Relaxed surfaces of HgCd3Te4 (Amm2)

Miller indices refer to the conventional cell with roughly a = 4.6 Å, b = 11.2 Å, c = 11.2 Å. A slab's termination, or an adsorbate's site, needn't be the most stable one. Unless it was free, the lattice is the bulk crystal's, which may come from another functional.

A (011) slab (6 Cd, 2 Hg and 8 Te atoms), relaxed in r2SCAN+rVV10 with the first 8 atoms held:
16
Lattice="4.655 0 0 0 7.9187 0 0 0 27.4299" pbc="T T F"
Cd 0 2.556 11.144
Te 0 5.419 11.229
Te 2.327 1.476 12.255
Hg 2.327 6.515 12.321
Cd 2.327 1.396 15.109
Te 2.327 6.461 15.201
Te 0 2.498 16.206
Cd 0 5.355 16.285
Te 2.327 6.179 7.059
Cd 2.327 0.815 8.006
Te 0 2.341 8.293
Cd 0 5.356 8.375
Cd 0 2.573 19.053
Te 0 5.583 19.138
Hg 2.327 7.125 19.482
Te 2.327 1.767 20.391

A (010) slab (9 Cd, 3 Hg and 12 Te atoms), relaxed in r2SCAN+rVV10 with the first 12 atoms held:
24
Lattice="4.655 0 0 0 11.2218 0 0 0 32.5744" pbc="T T F"
Cd 0 11.216 12.659
Te 2.327 5.624 12.778
Te 2.327 0.013 14.209
Cd 0 5.605 14.327
Cd 2.327 1.97 16.287
Te 0 3.525 16.287
Te 0 7.694 16.287
Hg 2.327 9.241 16.287
Cd 0 5.605 18.247
Te 2.327 0.013 18.366
Te 2.327 5.624 19.796
Cd 0 11.216 19.915
Te 2.327 0.656 7.335
Cd 0 10.98 8.278
Te 0 2.023 10.627
Te 0 9.157 10.623
Cd 2.327 7.966 11.37
Hg 2.327 3.097 11.486
Hg 2.327 3.097 21.088
Cd 2.327 7.966 21.205
Te 0 2.023 21.948
Te 0 9.157 21.951
Cd 0 10.98 24.296
Te 2.327 0.656 25.239

A (011) slab (6 Cd, 2 Hg and 8 Te atoms), relaxed in r2SCAN+rVV10 with the first 8 atoms held:
16
Lattice="4.655 0 0 0 7.9187 0 0 0 27.4399" pbc="T T F"
Cd 2.327 1.363 11.155
Te 2.327 6.428 11.246
Te 0 2.465 12.252
Cd 0 5.322 12.331
Cd 0 2.556 15.109
Te 0 5.419 15.194
Te 2.327 1.476 16.22
Hg 2.327 6.515 16.286
Te 0 5.634 7.036
Cd 0 3.053 7.99
Te 2.327 1.554 8.309
Hg 2.327 6.246 8.426
Cd 2.327 1.447 19.078
Te 2.327 6.361 19.162
Cd 0 4.841 19.486
Te 0 2.275 20.397

A (133) slab (15 Cd, 5 Hg and 20 Te atoms), relaxed in r2SCAN+rVV10 with the first 8 atoms held:
40
Lattice="7.9187 0 0 0.0325 16.0538 0 0 0 23.8377" pbc="T T F"
Hg 1.403 2.714 11.847
Te 6.443 2.747 11.789
Te 5.454 10.778 11.782
Cd 2.597 10.739 11.851
Te 2.5 5.277 12.045
Cd 5.363 5.319 11.971
Cd 6.556 13.344 11.976
Te 1.49 13.298 12.055
Te 5.625 2.536 7.155
Te 6.21 10.479 7.177
Te 2.498 13.551 7.179
Te 1.524 5.484 7.269
Hg 0.755 11.53 7.526
Cd 3.043 3.29 7.791
Cd 6.904 4.771 8.105
Cd 4.997 12.759 8.118
Te 5.482 6.727 9.503
Te 6.434 14.71 9.484
Cd 2.551 6.733 9.562
Te 1.632 9.402 9.602
Hg 1.494 14.611 9.552
Te 2.413 1.251 9.706
Cd 5.292 1.252 9.678
Cd 6.73 9.253 9.752
Te 6.415 6.805 14.082
Te 5.514 14.828 14.1
Hg 1.431 6.746 14.204
Cd 2.637 14.817 14.156
Cd 6.495 1.432 14.332
Te 2.447 9.382 14.343
Cd 5.345 9.427 14.316
Te 1.476 1.341 14.36
Cd 2.877 3.273 15.812
Hg 1.017 11.301 15.84
Cd 4.929 12.829 16.038
Cd 6.92 4.832 16.051
Te 5.438 2.613 16.629
Te 6.388 10.602 16.632
Te 2.329 13.544 16.691
Te 1.598 5.51 16.758

A (001) slab (9 Cd, 3 Hg and 12 Te atoms), relaxed in r2SCAN+rVV10 with the first 12 atoms held:
24
Lattice="4.655 0 0 0 11.1758 0 0 0 31.2311" pbc="T T F"
Te 2.327 2.079 12.819
Cd 0 3.628 12.801
Cd 0 7.548 12.801
Te 2.327 9.097 12.819
Cd 2.327 0 14.776
Te 0 5.588 14.89
Te 0 0 16.332
Hg 2.327 5.588 16.437
Cd 0 1.96 18.412
Te 2.327 3.509 18.43
Te 2.327 7.666 18.43
Cd 0 9.216 18.412
Te 2.327 7.876 7.102
Cd 0 9.19 7.976
Te 0 0.414 9.265
Cd 2.327 6.454 9.412
Te 0 5.594 10.658
Hg 2.327 11.123 10.74
Cd 2.327 5.603 20.464
Te 0 11.171 20.55
Hg 2.327 10.335 21.85
Te 0 5.197 21.969
Cd 0 7.587 23.254
Te 2.327 8.907 24.149
